Relaxed structures from a DFT study of O on Si's site at the stacking fault on (110) in WSi2 (I4/mmm)

They can include metastable forms and reference structures, such as a clean host or a free molecule. Learned potentials proposed many of the starting structures, and made any amorphous part.

A guest at one site (OSi87W44), relaxed in r2SCAN:
132
Lattice="9.0289 0 0 4.4602 7.8503 0 -2.2572 0 24.9182" pbc="T T T"
Si 1.115 0.657 1.175
Si 5.63 0.661 1.178
W 3.375 1.972 1.178
W 7.889 1.97 1.178
Si 5.634 3.286 1.174
Si 10.146 3.287 1.171
Si 3.347 4.582 1.17
Si 7.862 4.584 1.168
W 5.604 5.9 1.175
W 10.12 5.901 1.182
Si 7.865 7.213 1.177
Si 12.378 7.214 1.174
Si 2.259 1.328 3.43
Si 9.003 2.625 3.447
W 2.234 3.926 3.442
W 6.754 3.942 3.434
Si 4.496 5.253 3.433
Si 9.006 5.255 3.446
Si 6.725 6.547 3.446
Si 11.231 6.553 3.449
W 0.007 0.013 3.461
W 4.506 0.027 3.464
Si 6.774 1.33 3.457
Si 4.484 2.624 3.457
Si 1.128 0.665 5.737
W 7.896 1.982 5.721
Si 5.651 3.311 5.675
Si 10.157 3.294 5.717
Si 3.329 4.631 5.671
Si 7.862 4.581 5.715
W 5.605 5.892 5.715
W 10.117 5.893 5.709
Si 7.865 7.225 5.725
Si 12.377 7.227 5.725
Si 5.62 0.677 5.768
W 3.425 2.021 5.811
O 4.307 2.962 7.59
W 0.01 0.005 7.984
Si 2.309 1.26 8.039
Si 6.765 1.281 8.003
Si 9.008 2.612 7.995
W 2.335 3.877 7.966
W 6.747 3.901 7.977
Si 8.968 5.232 7.987
Si 4.491 5.275 7.966
Si 6.718 6.519 7.991
Si 11.236 6.506 7.982
W 8.974 7.746 7.988
Si 5.62 0.663 10.196
W 7.889 1.945 10.245
Si 5.57 3.233 10.225
Si 1.098 3.256 10.249
Si 3.39 4.527 10.214
Si 7.875 4.54 10.229
W 10.125 5.847 10.224
W 5.59 5.861 10.225
Si 3.307 7.184 10.24
Si 7.822 7.183 10.24
Si 1.133 0.624 10.255
W 3.342 1.934 10.284
Si 10.092 7.191 12.447
Si 3.399 0.627 12.467
Si 7.909 0.627 12.469
W 1.104 1.941 12.49
W 5.634 1.94 12.477
Si 3.339 3.27 12.467
Si 7.861 3.262 12.465
Si 5.629 4.543 12.45
Si 10.143 4.554 12.466
W 3.337 5.872 12.473
W 7.856 5.868 12.466
Si 5.569 7.181 12.472
Si 0 1.301 14.732
Si 4.517 1.302 14.729
Si 2.228 2.602 14.732
Si 6.739 2.602 14.729
W 4.486 3.916 14.727
W 9 3.917 14.73
Si 2.23 5.229 14.732
Si 6.745 5.227 14.728
Si 4.454 6.526 14.73
Si 8.972 6.527 14.726
W 6.719 7.838 14.726
W 11.231 7.838 14.733
Si -1.148 0.64 17.002
Si 3.368 0.64 17.002
W 1.114 1.955 17.001
W 5.628 1.957 17.001
Si 3.376 3.272 17.003
Si 7.89 3.272 17.003
Si 1.083 4.565 17.003
Si 5.598 4.565 17.003
W 3.345 5.88 17.001
W 7.859 5.882 17
Si 5.606 7.197 17.003
Si 10.12 7.197 17.003
Si 0.002 1.312 19.275
Si 4.517 1.312 19.275
Si 2.228 2.608 19.275
Si 6.742 2.608 19.275
W 4.488 3.923 19.276
W 9.002 3.922 19.276
Si 2.233 5.238 19.275
Si 6.747 5.238 19.275
Si 4.458 6.533 19.275
Si 8.972 6.533 19.275
W 6.717 7.848 19.276
W 11.232 7.847 19.276
Si 3.372 0.65 21.548
Si -1.142 0.65 21.547
W 1.116 1.965 21.549
W 5.63 1.964 21.549
Si 3.375 3.279 21.547
Si 7.889 3.279 21.547
Si 1.088 4.576 21.547
Si 5.602 4.575 21.547
W 3.347 5.89 21.549
W 7.861 5.889 21.549
Si 5.605 7.204 21.548
Si 10.119 7.204 21.548
W 2.26 0.006 23.823
W 6.774 0.006 23.822
Si 0.004 1.32 23.822
Si 4.518 1.32 23.821
Si 2.231 2.617 23.817
Si 6.744 2.616 23.819
W 4.489 3.931 23.822
W 9.003 3.932 23.822
Si 2.234 5.246 23.819
Si 6.748 5.246 23.818
Si 4.461 6.543 23.819
Si 8.975 6.543 23.82

A guest at one site (OSi87W44), relaxed in r2SCAN:
132
Lattice="9.0289 0 0 4.4602 7.8503 0 -2.2572 0 24.9182" pbc="T T T"
Si 1.11 0.64 1.154
Si 5.626 0.64 1.173
W 3.368 1.957 1.161
W 7.877 1.968 1.152
Si 5.629 3.271 1.176
Si 10.141 3.27 1.171
Si 3.343 4.567 1.171
Si 7.853 4.569 1.178
W 5.608 5.87 1.161
W 10.11 5.875 1.162
Si 7.854 7.194 1.185
Si 12.37 7.189 1.188
W 4.415 7.827 3.35
W 4.508 0.001 3.435
Si 2.233 1.308 3.416
Si 6.776 1.304 3.439
Si 9.001 2.588 3.428
W 2.227 3.911 3.445
W 6.747 3.917 3.444
Si 4.486 5.237 3.441
Si 8.999 5.242 3.447
Si 4.491 2.602 3.453
Si 11.233 6.537 3.459
Si 6.682 6.578 3.498
Si 5.641 0.653 5.709
O 1.216 1.539 5.718
W 7.992 1.917 5.719
W 3.413 1.972 5.718
Si 5.621 3.296 5.709
Si 10.173 3.271 5.709
Si 7.891 4.541 5.709
Si 3.34 4.577 5.712
W 5.615 5.817 5.718
W 10.136 5.916 5.719
Si 7.842 7.201 5.71
Si 12.504 7.213 5.712
Si 6.686 6.572 7.927
Si 2.227 1.304 7.995
Si 6.777 1.301 7.977
Si 4.489 2.604 7.966
Si 8.999 2.588 7.998
W 2.227 3.908 7.989
W 6.75 3.916 7.986
Si 4.486 5.231 7.981
Si 9 5.238 7.971
Si 11.227 6.534 7.966
W 8.964 7.848 7.998
W 4.41 7.816 8.096
Si 5.652 0.636 10.239
W 3.373 1.958 10.25
Si 1.082 3.274 10.241
Si 5.603 3.272 10.236
Si 3.374 4.561 10.243
Si 7.878 4.565 10.237
W 10.108 5.875 10.249
Si 3.299 7.198 10.224
Si 7.824 7.195 10.224
Si 1.148 0.631 10.258
W 7.874 1.966 10.264
W 5.616 5.869 10.252
Si 3.4 0.633 12.462
Si 7.913 0.631 12.461
W 1.115 1.956 12.478
W 5.625 1.954 12.481
Si 3.344 3.275 12.466
Si 7.854 3.28 12.466
Si 5.63 4.558 12.463
Si 10.144 4.561 12.467
W 3.345 5.883 12.475
W 7.859 5.882 12.484
Si 5.574 7.197 12.466
Si 10.084 7.2 12.465
Si 0 1.305 14.729
Si 4.515 1.306 14.73
Si 2.226 2.605 14.731
Si 6.74 2.605 14.73
W 4.485 3.92 14.727
W 9.001 3.918 14.726
Si 2.231 5.232 14.73
Si 6.745 5.231 14.73
Si 4.455 6.531 14.73
Si 8.97 6.532 14.731
W 6.715 7.843 14.728
W 11.231 7.844 14.728
Si -1.148 0.64 17.002
Si 3.366 0.64 17.002
W 1.113 1.956 16.996
W 5.627 1.956 16.995
Si 3.374 3.272 17.002
Si 7.888 3.272 17.002
Si 1.082 4.565 17.002
Si 5.596 4.565 17.002
W 3.343 5.881 16.996
W 7.858 5.881 16.995
Si 5.604 7.197 17.002
Si 10.119 7.197 17.002
Si 0 1.308 19.273
Si 4.514 1.308 19.273
Si 2.226 2.604 19.274
Si 6.741 2.604 19.274
W 4.485 3.918 19.268
W 9 3.919 19.268
Si 2.23 5.234 19.273
Si 6.745 5.234 19.273
Si 4.456 6.529 19.274
Si 8.971 6.529 19.274
W 6.715 7.844 19.267
W 11.23 7.844 19.267
Si -1.145 0.642 21.547
Si 3.369 0.642 21.547
W 1.114 1.956 21.537
W 5.628 1.956 21.537
Si 3.372 3.271 21.546
Si 7.886 3.271 21.545
Si 1.086 4.568 21.547
Si 5.6 4.568 21.547
W 3.343 5.882 21.537
W 7.857 5.881 21.537
Si 5.601 7.195 21.546
Si 10.115 7.195 21.544
Si 0 1.308 23.817
Si 4.513 1.307 23.819
Si 2.229 2.605 23.816
Si 6.742 2.606 23.817
W 4.486 3.92 23.805
W 9.002 3.92 23.807
Si 2.231 5.234 23.824
Si 6.742 5.233 23.823
Si 4.458 6.53 23.821
Si 8.971 6.53 23.819
W 6.716 7.844 23.809
W 11.229 7.844 23.806

A guest at one site (OSi87W44), relaxed in r2SCAN:
132
Lattice="9.0289 0 0 4.4602 7.8503 0 -2.2572 0 24.9182" pbc="T T T"
O 1.931 0.705 0.818
Si 7.735 7.288 1.114
Si 5.631 0.647 1.171
W 7.846 2.011 1.174
W 3.452 2.067 1.228
Si 5.656 3.28 1.173
Si 10.128 3.313 1.187
Si 3.352 4.607 1.179
Si 7.861 4.605 1.167
W 5.603 5.828 1.157
W 10.136 5.9 1.171
Si 12.464 7.269 1.163
W 4.493 0.02 3.426
Si 6.771 1.331 3.432
Si 9.023 2.587 3.384
Si 4.502 2.652 3.433
Si 4.486 5.264 3.438
Si 8.992 5.266 3.427
Si 6.687 6.59 3.372
Si 11.231 6.562 3.416
W -0.029 0.004 3.513
Si 2.247 1.345 3.477
W 2.216 3.949 3.468
W 6.756 3.952 3.468
Si 1.106 0.665 5.719
Si 5.618 0.666 5.696
W 3.367 1.981 5.728
W 7.877 1.987 5.727
Si 5.631 3.299 5.704
Si 10.133 3.297 5.695
Si 3.336 4.594 5.705
Si 7.854 4.594 5.697
W 5.602 5.901 5.729
W 10.103 5.91 5.726
Si 7.852 7.22 5.686
Si 12.369 7.222 5.684
W -0.006 0.014 7.998
W 4.509 0.017 7.995
Si 2.254 1.327 7.977
Si 6.768 1.326 7.969
Si 4.482 2.628 7.981
Si 8.996 2.628 7.976
W 2.226 3.94 7.995
W 6.741 3.94 7.998
Si 4.484 5.253 7.971
Si 8.998 5.253 7.972
Si 6.713 6.553 7.974
Si 11.224 6.552 7.972
Si 1.14 0.651 10.242
Si 5.654 0.651 10.238
W 3.366 1.97 10.246
W 7.881 1.969 10.244
Si 1.082 3.288 10.242
Si 5.596 3.289 10.242
Si 3.369 4.577 10.24
Si 7.886 4.577 10.241
W 5.597 5.895 10.244
W 10.111 5.895 10.246
Si 3.31 7.213 10.242
Si 7.826 7.213 10.242
Si 3.395 0.645 12.471
Si 7.909 0.645 12.47
W 1.109 1.963 12.475
W 5.624 1.964 12.474
Si 3.337 3.284 12.47
Si 7.852 3.283 12.47
Si 5.624 4.571 12.47
Si 10.139 4.57 12.47
W 3.34 5.889 12.474
W 7.854 5.889 12.474
Si 5.567 7.208 12.469
Si 10.082 7.209 12.469
Si -0.004 1.307 14.738
Si 4.51 1.307 14.737
Si 2.222 2.606 14.737
Si 6.736 2.607 14.737
W 4.481 3.919 14.725
W 8.996 3.919 14.724
Si 2.226 5.232 14.737
Si 6.741 5.232 14.737
Si 4.452 6.532 14.736
Si 8.966 6.532 14.737
W 6.712 7.845 14.724
W 11.226 7.844 14.724
Si -1.152 0.635 17.011
Si 3.363 0.635 17.012
W 5.623 1.949 16.994
W 1.109 1.95 16.994
Si 3.368 3.266 17.011
Si 7.883 3.266 17.011
Si 1.077 4.559 17.013
Si 5.593 4.56 17.012
W 3.338 5.876 16.994
W 7.852 5.875 16.992
Si 5.599 7.191 17.01
Si 10.113 7.191 17.01
Si -0.005 1.297 19.282
Si 4.509 1.297 19.284
Si 2.219 2.591 19.296
Si 6.739 2.593 19.287
W 4.482 3.907 19.262
W 8.993 3.91 19.266
Si 2.224 5.219 19.281
Si 6.739 5.221 19.284
Si 4.454 6.519 19.283
Si 8.966 6.517 19.283
W 6.714 7.829 19.265
W 11.226 7.832 19.267
W 1.115 1.942 21.531
W 5.619 1.949 21.536
W 3.341 5.854 21.527
W 7.847 5.862 21.541
Si -1.142 0.629 21.557
Si 3.363 0.63 21.551
Si 7.884 3.24 21.577
Si 3.366 3.253 21.561
Si 1.076 4.545 21.555
Si 5.598 4.548 21.551
Si 5.591 7.188 21.562
Si 10.098 7.177 21.559
W 11.172 7.787 23.716
Si 4.512 1.294 23.829
Si 2.211 2.586 23.829
W 4.491 3.906 23.8
W 8.994 3.873 23.821
Si 2.215 5.21 23.818
Si 6.742 5.217 23.829
Si 4.429 6.507 23.812
Si 8.971 6.512 23.836
W 6.703 7.841 23.819
Si 6.766 2.537 23.864
Si -0.063 1.2 23.989

A guest at one site (OSi87W44), relaxed in r2SCAN:
132
Lattice="9.0289 0 0 4.4602 7.8503 0 -2.2572 0 24.9182" pbc="T T T"
Si 3.364 4.525 1.11
Si 1.115 0.651 1.152
Si 5.61 0.66 1.181
W 7.872 1.965 1.168
Si 5.613 3.256 1.19
Si 10.142 3.276 1.167
Si 7.854 4.582 1.154
W 5.599 5.881 1.18
W 10.111 5.895 1.17
Si 7.853 7.21 1.168
Si 12.374 7.198 1.161
W 3.33 1.936 1.261
Si 2.245 1.317 3.422
Si 6.766 1.315 3.437
Si 8.993 2.613 3.437
Si 4.478 5.238 3.423
Si 8.997 5.242 3.431
Si 6.706 6.537 3.436
Si 11.223 6.533 3.43
W -0.015 0.001 3.451
Si 4.476 2.611 3.455
W 2.217 3.938 3.452
W 6.738 3.925 3.452
W 8.973 7.84 3.462
Si 1.104 0.648 5.706
Si 5.62 0.648 5.708
W 3.364 1.964 5.726
W 7.881 1.966 5.726
Si 5.627 3.281 5.708
Si 10.142 3.281 5.702
Si 3.335 4.574 5.704
Si 7.85 4.575 5.709
W 5.596 5.89 5.723
W 10.111 5.89 5.727
Si 7.855 7.205 5.707
Si 12.37 7.204 5.703
W -0.008 0.001 7.993
W 4.507 0.002 7.993
Si 2.251 1.314 7.98
Si 6.767 1.315 7.979
Si 4.478 2.615 7.978
Si 8.993 2.615 7.977
W 2.223 3.926 7.993
W 6.737 3.928 7.993
Si 4.482 5.24 7.978
Si 8.998 5.24 7.978
Si 6.707 6.54 7.977
Si 11.223 6.54 7.977
Si 1.135 0.647 10.243
Si 5.651 0.647 10.243
W 3.365 1.965 10.241
W 7.88 1.965 10.242
Si 1.079 3.283 10.243
Si 5.594 3.283 10.243
Si 3.367 4.572 10.243
Si 7.88 4.572 10.243
W 5.595 5.89 10.242
W 10.109 5.89 10.241
Si 3.309 7.208 10.243
Si 7.823 7.208 10.243
Si 3.394 0.646 12.47
Si 7.908 0.646 12.47
W 1.108 1.965 12.471
W 5.622 1.964 12.471
Si 3.337 3.282 12.469
Si 7.851 3.283 12.47
Si 5.624 4.571 12.47
Si 10.139 4.571 12.47
W 3.338 5.889 12.471
W 7.853 5.89 12.472
Si 5.566 7.208 12.47
Si 10.082 7.208 12.47
W 2.25 0.003 14.72
W 6.765 0.002 14.72
Si -0.006 1.314 14.733
Si 4.511 1.315 14.734
Si 2.221 2.615 14.735
Si 6.736 2.615 14.736
W 4.481 3.928 14.719
W 8.996 3.927 14.72
Si 2.226 5.24 14.735
Si 6.741 5.24 14.735
Si 4.45 6.54 14.736
Si 8.966 6.54 14.735
Si -1.153 0.647 17.007
Si 3.363 0.648 17.005
W 1.107 1.963 16.987
W 5.624 1.965 16.987
Si 3.37 3.281 17.005
Si 7.885 3.281 17.011
Si 1.078 4.574 17.009
Si 5.593 4.575 17.004
W 3.339 5.889 16.989
W 7.854 5.889 16.986
Si 5.598 7.204 17.006
Si 10.113 7.204 17.01
W 6.757 0 19.262
Si -0.012 1.316 19.291
Si 4.509 1.315 19.275
Si 2.219 2.61 19.258
Si 6.736 2.613 19.276
W 4.481 3.924 19.261
W 8.989 3.938 19.261
Si 2.221 5.238 19.29
Si 6.74 5.241 19.281
Si 4.449 6.537 19.278
Si 8.966 6.533 19.283
W 6.716 7.839 19.251
Si 3.353 0.66 21.531
W 1.073 1.935 21.451
W 5.615 1.965 21.545
Si 3.356 3.255 21.523
Si 7.885 3.276 21.546
W 3.342 5.881 21.534
W 7.854 5.895 21.543
Si 5.596 7.21 21.545
Si -1.142 0.65 21.561
Si 1.107 4.524 21.603
Si 5.597 4.582 21.56
Si 10.118 7.197 21.552
W 6.806 0.004 23.816
W 2.272 0.111 23.815
Si 4.518 1.343 23.815
Si 0.063 1.414 23.815
O 3.041 2.266 23.814
Si 6.746 2.607 23.815
W 4.516 3.956 23.816
W 8.944 3.974 23.816
Si 2.22 5.226 23.816
Si 6.755 5.218 23.816
Si 4.473 6.543 23.816
Si 8.965 6.583 23.815

A guest at one site (OSi87W44), relaxed in r2SCAN:
132
Lattice="9.0289 0 0 4.4602 7.8503 0 -2.2572 0 24.9182" pbc="T T T"
Si 1.116 0.647 1.167
Si 5.63 0.647 1.167
W 3.374 1.962 1.169
W 7.889 1.962 1.169
Si 5.633 3.276 1.167
Si 10.147 3.276 1.167
Si 3.346 4.572 1.168
Si 7.861 4.573 1.167
W 5.604 5.887 1.169
W 10.119 5.887 1.169
Si 7.863 7.201 1.168
Si 12.377 7.201 1.167
Si 2.263 1.314 3.437
Si 6.777 1.313 3.44
Si 4.489 2.608 3.437
Si 9.003 2.609 3.44
W 2.233 3.925 3.44
W 6.748 3.925 3.44
Si 4.494 5.24 3.439
Si 9.007 5.238 3.437
Si 6.719 6.535 3.438
Si 11.233 6.535 3.437
W 4.464 7.849 3.44
W 8.979 7.847 3.441
Si 1.115 0.644 5.707
Si 5.63 0.644 5.715
W 3.378 1.962 5.705
W 7.892 1.962 5.715
Si 5.641 3.278 5.702
Si 10.153 3.277 5.711
Si 3.349 4.572 5.702
Si 7.862 4.573 5.711
W 5.608 5.887 5.718
W 10.123 5.885 5.712
Si 7.865 7.201 5.707
Si 12.381 7.202 5.708
W 0.002 0.003 7.986
W 4.521 0.005 7.985
Si 2.259 1.298 7.965
Si 6.779 1.312 7.985
Si 4.504 2.621 7.958
Si 9.007 2.607 7.984
W 2.238 3.91 7.984
W 6.754 3.921 7.99
Si 4.494 5.237 7.98
Si 9.011 5.239 7.98
Si 6.731 6.541 8.01
Si 11.239 6.536 7.979
W 3.37 1.963 10.146
Si 1.153 0.614 10.248
Si 5.666 0.611 10.235
Si 1.082 3.302 10.236
Si 5.592 3.307 10.239
Si 7.892 4.58 10.234
W 5.588 5.884 10.232
W 10.143 5.874 10.224
W 7.895 1.964 10.279
Si 3.374 4.553 10.262
Si 3.328 7.209 10.251
Si 7.835 7.25 10.339
O 3.368 1.756 12.202
W 5.6 1.978 12.45
Si 7.915 0.652 12.489
W 1.168 1.969 12.478
Si 7.817 3.322 12.472
Si 5.603 4.589 12.464
Si 10.13 4.591 12.46
W 7.852 5.843 12.453
W 3.354 5.927 12.475
Si 5.691 7.242 12.476
Si 9.986 7.256 12.46
Si 3.293 3.422 12.604
Si -0.014 1.312 14.733
Si 4.51 1.286 14.747
Si 6.737 2.607 14.727
W 4.483 3.932 14.735
W 8.984 3.921 14.713
Si 2.213 5.255 14.738
Si 6.737 5.255 14.733
Si 4.464 6.55 14.732
Si 8.935 6.577 14.681
W 11.233 7.847 14.729
Si 2.214 2.599 14.763
W 6.682 7.846 14.805
Si -1.152 0.644 17.002
Si 3.365 0.648 17.014
W 1.104 1.975 17.009
W 5.622 1.964 16.999
Si 3.371 3.278 17.004
Si 7.884 3.282 16.999
Si 1.073 4.575 17.004
Si 5.598 4.577 17.015
W 3.337 5.88 17.005
W 7.861 5.882 17.006
Si 5.6 7.204 16.987
Si 10.112 7.201 16.994
W 2.253 0.001 19.277
W 6.769 0.001 19.274
Si -0.002 1.315 19.274
Si 4.514 1.315 19.274
Si 2.225 2.611 19.275
Si 6.741 2.611 19.275
W 4.487 3.925 19.278
W 8.999 3.925 19.279
Si 2.229 5.239 19.27
Si 6.746 5.242 19.272
Si 4.456 6.536 19.273
Si 8.97 6.536 19.271
Si -1.145 0.648 21.543
Si 3.37 0.648 21.543
W 1.114 1.962 21.546
W 5.629 1.962 21.547
Si 3.373 3.277 21.545
Si 7.887 3.277 21.545
Si 1.085 4.574 21.544
Si 5.601 4.574 21.544
W 3.344 5.888 21.546
W 7.859 5.888 21.547
Si 5.602 7.202 21.545
Si 10.117 7.202 21.544
W 2.258 -0.001 23.817
W 6.772 -0.001 23.817
Si 0.002 1.314 23.815
Si 4.516 1.314 23.815
Si 2.229 2.61 23.815
Si 6.743 2.61 23.815
W 4.488 3.925 23.817
W 9.002 3.925 23.817
Si 2.232 5.239 23.815
Si 6.747 5.239 23.815
Si 4.459 6.535 23.815
Si 8.974 6.535 23.815

A guest at one site (OSi87W44), relaxed in r2SCAN:
132
Lattice="9.0289 0 0 4.4602 7.8503 0 -2.2572 0 24.9182" pbc="T T T"
Si 1.11 0.642 1.181
Si 5.625 0.642 1.18
W 3.367 1.956 1.167
W 7.881 1.957 1.168
Si 5.626 3.271 1.18
Si 10.14 3.269 1.184
Si 3.339 4.568 1.179
Si 7.853 4.567 1.18
W 5.598 5.88 1.168
W 10.111 5.881 1.166
Si 7.855 7.196 1.184
Si 12.369 7.195 1.18
Si 4.483 2.604 3.444
W 2.219 3.921 3.437
W 6.733 3.913 3.448
W 4.448 7.838 3.434
W 8.97 7.835 3.438
Si 2.253 1.306 3.468
Si 6.759 1.3 3.46
Si 8.991 2.6 3.455
Si 4.473 5.227 3.457
Si 8.993 5.229 3.455
Si 6.707 6.526 3.454
Si 11.221 6.525 3.455
Si 1.11 0.641 5.721
W 3.341 1.939 5.662
W 7.872 1.939 5.716
Si 5.6 3.253 5.747
Si 10.133 3.272 5.717
Si 7.833 4.552 5.749
W 5.581 5.88 5.711
W 10.117 5.881 5.697
Si 7.855 7.185 5.718
Si 12.362 7.189 5.705
Si 5.589 0.677 5.773
Si 3.355 4.516 5.766
Si 2.365 1.366 7.932
W 0.011 0.001 7.99
Si 6.771 1.273 7.99
Si 8.998 2.602 7.963
W 6.736 3.915 7.999
W 2.144 3.973 8.002
Si 8.979 5.218 7.966
Si 4.459 5.252 7.979
Si 6.709 6.528 7.967
Si 11.228 6.53 7.97
W 8.972 7.728 7.999
O 4.962 2.864 8.928
Si 5.672 0.617 10.203
Si 1.18 0.663 10.197
W 3.383 1.96 10.157
Si 1.078 3.279 10.219
Si 3.351 4.604 10.207
Si 7.895 4.579 10.222
Si 3.327 7.21 10.239
Si 7.83 7.202 10.222
W 7.905 1.962 10.254
W 5.607 5.889 10.257
W 10.126 5.887 10.27
Si 5.705 3.337 10.351
Si 3.406 0.676 12.419
Si 3.376 3.28 12.423
Si 7.936 0.645 12.463
W 1.144 1.97 12.463
W 5.636 1.977 12.461
Si 7.872 3.298 12.461
Si 5.633 4.61 12.512
Si 10.164 4.57 12.459
W 3.358 5.895 12.484
W 7.864 5.906 12.475
Si 5.587 7.226 12.459
Si 10.094 7.225 12.458
W 2.268 0.011 14.724
W 6.782 0.012 14.717
Si 0.015 1.324 14.724
Si 4.524 1.322 14.723
Si 2.243 2.621 14.717
Si 6.753 2.621 14.728
W 4.502 3.932 14.732
W 9.014 3.933 14.719
Si 2.244 5.244 14.725
Si 6.761 5.251 14.735
Si 4.47 6.548 14.73
Si 8.981 6.549 14.721
Si -1.138 0.653 16.999
Si 3.376 0.652 16.999
W 1.123 1.971 16.992
W 5.637 1.967 16.995
Si 3.383 3.284 17.002
Si 7.899 3.284 17.001
Si 1.092 4.578 16.999
Si 5.605 4.577 17.001
W 3.352 5.895 16.993
W 7.869 5.893 16.995
Si 5.615 7.211 16.997
Si 10.128 7.21 16.999
W 2.262 0.003 19.268
W 6.777 0.003 19.269
Si 0.007 1.318 19.273
Si 4.521 1.318 19.273
Si 2.232 2.613 19.274
Si 6.747 2.613 19.274
W 4.491 3.928 19.268
W 9.006 3.928 19.268
Si 2.237 5.243 19.273
Si 6.751 5.243 19.273
Si 4.463 6.539 19.274
Si 8.977 6.538 19.275
Si -1.142 0.648 21.549
Si 3.372 0.648 21.549
W 1.117 1.962 21.541
W 5.631 1.963 21.541
Si 3.375 3.277 21.548
Si 7.889 3.277 21.548
Si 1.088 4.573 21.549
Si 5.603 4.574 21.549
W 3.347 5.888 21.541
W 7.861 5.888 21.541
Si 5.605 7.202 21.548
Si 10.119 7.202 21.548
Si -0.001 1.311 23.823
Si 4.514 1.311 23.823
Si 2.227 2.608 23.824
Si 6.742 2.607 23.825
W 4.486 3.922 23.813
W 9 3.922 23.814
Si 2.23 5.236 23.823
Si 6.744 5.236 23.824
Si 4.457 6.533 23.825
Si 8.972 6.533 23.823
W 6.716 7.847 23.814
W 11.23 7.847 23.814

A guest at one site (OSi87W44), relaxed in r2SCAN:
132
Lattice="9.0289 0 0 4.4602 7.8503 0 -2.2572 0 24.9182" pbc="T T T"
Si 1.132 0.64 1.163
Si 5.649 0.637 1.178
W 3.389 1.954 1.164
W 7.901 1.963 1.164
Si 5.652 3.27 1.178
Si 10.158 3.264 1.195
Si 3.361 4.563 1.187
Si 7.88 4.567 1.185
W 5.624 5.871 1.165
W 10.134 5.87 1.166
Si 7.874 7.186 1.186
Si 12.392 7.191 1.202
Si 2.284 1.294 3.406
Si 6.796 1.304 3.444
W 6.777 3.927 3.426
Si 4.505 5.234 3.45
W 4.452 7.828 3.377
W 8.993 7.832 3.423
Si 4.533 2.61 3.45
Si 9.036 2.563 3.513
W 2.241 3.902 3.464
Si 9.025 5.221 3.456
Si 11.258 6.53 3.472
Si 6.709 6.574 3.502
Si 5.664 0.642 5.704
W 3.513 1.984 5.661
W 7.84 1.995 5.74
Si 5.654 3.3 5.71
Si 3.345 4.577 5.714
Si 7.888 4.562 5.714
W 5.626 5.836 5.721
W 10.139 5.904 5.722
Si 7.889 7.176 5.696
Si 12.491 7.257 5.723
Si 10.165 3.126 5.763
O 1.568 1.345 6.056
Si 2.119 1.309 7.794
Si 6.669 6.593 7.937
W 4.46 0.023 7.988
Si 6.74 1.314 7.983
Si 4.452 2.608 7.971
Si 8.96 2.601 7.992
W 2.219 3.916 7.989
W 6.732 3.943 8.015
Si 4.469 5.244 7.973
Si 8.986 5.248 7.968
Si 11.203 6.547 7.964
W 4.371 7.821 8.118
Si 1.147 0.655 10.228
Si 5.624 0.652 10.241
Si 1.074 3.28 10.23
Si 5.579 3.287 10.232
Si 3.358 4.569 10.239
Si 7.872 4.576 10.243
W 10.09 5.89 10.248
Si 3.271 7.212 10.237
Si 7.8 7.223 10.212
W 3.359 1.973 10.259
W 7.856 1.975 10.266
W 5.595 5.886 10.252
Si 3.39 0.641 12.457
Si 7.901 0.645 12.461
W 1.102 1.968 12.479
W 5.616 1.967 12.485
Si 3.331 3.289 12.459
Si 7.844 3.292 12.466
Si 5.621 4.568 12.458
Si 10.134 4.57 12.461
W 3.333 5.895 12.474
W 7.848 5.894 12.477
Si 5.56 7.22 12.452
Si 10.072 7.213 12.465
W 2.25 0.001 14.725
W 6.765 0.002 14.728
Si -0.004 1.314 14.728
Si 4.508 1.315 14.729
Si 2.221 2.614 14.727
Si 6.734 2.615 14.729
W 4.478 3.929 14.724
W 8.995 3.928 14.726
Si 2.225 5.241 14.729
Si 6.74 5.241 14.727
Si 4.45 6.54 14.726
Si 8.965 6.54 14.729
Si -1.148 0.647 17.002
Si 3.367 0.647 17.002
W 1.113 1.962 16.996
W 5.627 1.963 16.996
Si 3.374 3.278 17.002
Si 7.888 3.279 17.003
Si 1.083 4.572 17.002
Si 5.597 4.572 17.001
W 3.343 5.887 16.996
W 7.857 5.888 16.996
Si 5.604 7.204 17.002
Si 10.119 7.204 17.002
Si 0.006 1.313 19.275
Si 4.52 1.313 19.275
Si 2.232 2.608 19.276
Si 6.747 2.608 19.276
W 4.491 3.923 19.27
W 9.006 3.923 19.27
Si 2.236 5.238 19.275
Si 6.75 5.238 19.275
Si 4.462 6.533 19.276
Si 8.977 6.533 19.276
W 6.721 7.848 19.27
W 11.236 7.848 19.269
W 1.125 1.958 21.54
W 5.64 1.958 21.541
Si 3.384 3.273 21.55
Si 5.611 4.57 21.55
W 3.354 5.884 21.541
W 7.869 5.884 21.54
Si 5.613 7.197 21.55
Si 10.126 7.197 21.549
Si -1.134 0.644 21.55
Si 3.381 0.644 21.551
Si 7.898 3.273 21.55
Si 1.096 4.57 21.552
Si 0.015 1.307 23.823
Si 4.531 1.307 23.83
Si 2.246 2.606 23.818
Si 6.76 2.606 23.824
W 4.503 3.92 23.81
W 9.018 3.918 23.813
Si 2.245 5.233 23.832
Si 6.76 5.232 23.828
Si 4.475 6.53 23.823
Si 8.988 6.529 23.827
W 6.732 7.844 23.813
W 11.245 7.843 23.811
